Relaxed surfaces of VCoNi2 (Cmcm)

Miller indices refer to the conventional cell with roughly a = 4.9 Å, b = 8.7 Å, c = 4.1 Å. A slab's termination, or an adsorbate's site, needn't be the most stable one. Unless it was free, the lattice is the bulk crystal's, which may come from another functional.

A (001) slab (8 Co, 16 Ni and 8 V atoms), relaxed in RPBE:
32
Lattice="5.0017 0 0 0 8.9013 0 0 0 20.6813" pbc="T T F"
Co 0 1.6 7.33
Ni 1.229 3.77 7.271
Ni 3.773 3.77 7.271
Co 2.501 6.05 7.33
Ni 1.272 8.221 7.271
Ni 3.73 8.221 7.271
V 2.501 1.589 7.43
V 0 6.04 7.43
V 0 2.924 9.242
V 2.501 7.375 9.242
Ni 1.238 0.723 9.333
Ni 3.764 0.723 9.333
Co 2.501 2.972 9.293
Ni 1.263 5.174 9.333
Ni 3.739 5.174 9.333
Co 0 7.423 9.293
Ni 1.263 3.728 11.348
Ni 3.739 3.728 11.348
Ni 1.238 8.178 11.348
Ni 3.764 8.178 11.348
Co 0 1.479 11.389
V 2.501 1.526 11.439
Co 2.501 5.929 11.389
V 0 5.977 11.439
V 0 2.862 13.251
V 2.501 7.312 13.251
Ni 1.272 0.681 13.41
Ni 3.73 0.681 13.41
Co 2.501 2.851 13.351
Ni 1.229 5.131 13.41
Ni 3.773 5.131 13.41
Co 0 7.302 13.351

A (001) slab with H added as an adsorbate (8 Co, 1 H, 16 Ni and 8 V atoms), relaxed in RPBE with the first 16 atoms held:
33
Lattice="5.0017 0 0 0 8.9013 0 0 0 20.6813" pbc="T T F"
Ni 1.229 3.77 6.021
Ni 3.773 3.77 6.021
Ni 1.272 8.221 6.021
Ni 3.73 8.221 6.021
Co 0 1.6 6.08
Co 2.501 6.05 6.08
V 2.501 1.589 6.18
V 0 6.04 6.18
V 0 2.924 7.992
Co 2.501 2.972 8.043
Co 0 7.423 8.043
V 2.501 7.375 7.992
Ni 1.238 0.723 8.083
Ni 3.764 0.723 8.083
Ni 1.263 5.174 8.083
Ni 3.739 5.174 8.083
Co 0 1.482 10.141
Ni 1.261 3.734 10.105
Ni 3.74 3.734 10.105
Co 2.501 5.929 10.146
Ni 1.24 8.178 10.1
Ni 3.762 8.178 10.1
V 2.501 1.534 10.189
V 0 5.984 10.159
V 0 2.822 11.987
V 2.501 7.33 11.972
Co 2.501 2.843 12.104
Co 0 7.289 12.111
Ni 1.274 0.669 12.162
Ni 3.728 0.669 12.162
Ni 1.231 5.121 12.179
Ni 3.77 5.121 12.179
H 0 5.912 13.126

A (001) slab with H added as an adsorbate (8 Co, 1 H, 16 Ni and 8 V atoms), relaxed in RPBE with the first 16 atoms held:
33
Lattice="5.0017 0 0 0 8.9013 0 0 0 20.6813" pbc="T T F"
Ni 1.229 3.77 6.021
Ni 3.773 3.77 6.021
Ni 1.272 8.221 6.021
Ni 3.73 8.221 6.021
Co 0 1.6 6.08
Co 2.501 6.05 6.08
V 2.501 1.589 6.18
V 0 6.04 6.18
V 0 2.924 7.992
Co 2.501 2.972 8.043
Co 0 7.423 8.043
V 2.501 7.375 7.992
Ni 1.238 0.723 8.083
Ni 3.764 0.723 8.083
Ni 1.263 5.174 8.083
Ni 3.739 5.174 8.083
Co 4.999 1.486 10.142
Ni 1.27 3.727 10.102
Ni 3.746 3.728 10.102
Co 2.503 5.934 10.138
Ni 1.237 8.177 10.093
Ni 3.762 8.193 10.117
V 2.503 1.533 10.168
V 5 5.985 10.187
V 0.01 2.865 11.998
V 2.492 7.285 11.987
Ni 1.265 0.659 12.136
Co 2.477 2.859 12.107
Co 0.004 7.294 12.103
Ni 3.731 0.67 12.185
Ni 1.223 5.122 12.156
Ni 3.771 5.135 12.16
H 3.536 2.059 13.147

A (001) slab with H added as an adsorbate (8 Co, 1 H, 16 Ni and 8 V atoms), relaxed in RPBE with the first 16 atoms held:
33
Lattice="5.0017 0 0 0 8.9013 0 0 0 20.6813" pbc="T T F"
Ni 1.229 3.77 6.021
Ni 3.773 3.77 6.021
Ni 1.272 8.221 6.021
Ni 3.73 8.221 6.021
Co 0 1.6 6.08
Co 2.501 6.05 6.08
V 2.501 1.589 6.18
V 0 6.04 6.18
V 0 2.924 7.992
Co 2.501 2.972 8.043
Co 0 7.423 8.043
V 2.501 7.375 7.992
Ni 1.238 0.723 8.083
Ni 3.764 0.723 8.083
Ni 1.263 5.174 8.083
Ni 3.739 5.174 8.083
Ni 1.259 3.723 10.098
Ni 3.743 3.723 10.098
Co 2.501 5.928 10.139
Ni 1.242 8.176 10.099
Ni 3.76 8.176 10.099
Co 0 1.458 10.175
V 2.501 1.532 10.165
V 0 5.979 10.178
V 0 2.879 11.993
V 2.501 7.288 12.01
Co 2.501 2.861 12.083
Co 0 7.283 12.093
Ni 1.265 0.671 12.183
Ni 3.737 0.671 12.183
Ni 1.228 5.128 12.156
Ni 3.773 5.128 12.156
H 2.501 0.108 13.162

A (001) slab with N added as an adsorbate (8 Co, 1 N, 16 Ni and 8 V atoms), relaxed in RPBE with the first 16 atoms held:
33
Lattice="5.0017 0 0 0 8.9013 0 0 0 20.6813" pbc="T T F"
Ni 1.229 3.77 6.021
Ni 3.773 3.77 6.021
Ni 1.272 8.221 6.021
Ni 3.73 8.221 6.021
Co 0 1.6 6.08
Co 2.501 6.05 6.08
V 2.501 1.589 6.18
V 0 6.04 6.18
V 0 2.924 7.992
Co 2.501 2.972 8.043
Co 0 7.423 8.043
V 2.501 7.375 7.992
Ni 1.238 0.723 8.083
Ni 3.764 0.723 8.083
Ni 1.263 5.174 8.083
Ni 3.739 5.174 8.083
Co 0.01 1.48 10.124
Ni 1.235 3.719 10.094
Ni 3.724 3.714 10.124
V 0.011 5.986 10.148
Ni 1.248 8.19 10.083
Ni 3.765 8.18 10.088
V 2.49 1.529 10.163
Co 2.477 5.925 10.154
V 2.534 7.355 12.007
Ni 1.285 0.648 12.126
Ni 3.743 0.696 12.122
V 4.943 2.859 12.129
Ni 3.806 5.216 12.108
Co 0.035 7.326 12.061
Co 2.584 2.905 12.195
Ni 1.298 5.179 12.261
N 1.255 3.578 13.158

A (001) slab with N added as an adsorbate (8 Co, 1 N, 16 Ni and 8 V atoms), relaxed in RPBE with the first 16 atoms held:
33
Lattice="5.0017 0 0 0 8.9013 0 0 0 20.6813" pbc="T T F"
Ni 1.229 3.77 6.021
Ni 3.773 3.77 6.021
Ni 1.272 8.221 6.021
Ni 3.73 8.221 6.021
Co 0 1.6 6.08
Co 2.501 6.05 6.08
V 2.501 1.589 6.18
V 0 6.04 6.18
V 0 2.924 7.992
Co 2.501 2.972 8.043
Co 0 7.423 8.043
V 2.501 7.375 7.992
Ni 1.238 0.723 8.083
Ni 3.764 0.723 8.083
Ni 1.263 5.174 8.083
Ni 3.739 5.174 8.083
Co 0.001 1.505 10.114
V 2.525 1.533 10.145
Ni 1.244 3.723 10.114
Ni 3.707 3.741 10.086
Co 2.489 5.946 10.132
Ni 1.234 8.222 10.13
Ni 3.758 8.181 10.08
V 5.001 5.979 10.171
V 2.504 7.304 12.007
Ni 3.761 0.634 12.107
V 4.959 2.889 12.144
Ni 3.764 5.146 12.141
Co 4.991 7.315 12.082
Ni 1.284 0.637 12.236
Co 2.556 2.891 12.173
Ni 1.222 5.174 12.15
N 1.26 2.22 13.207
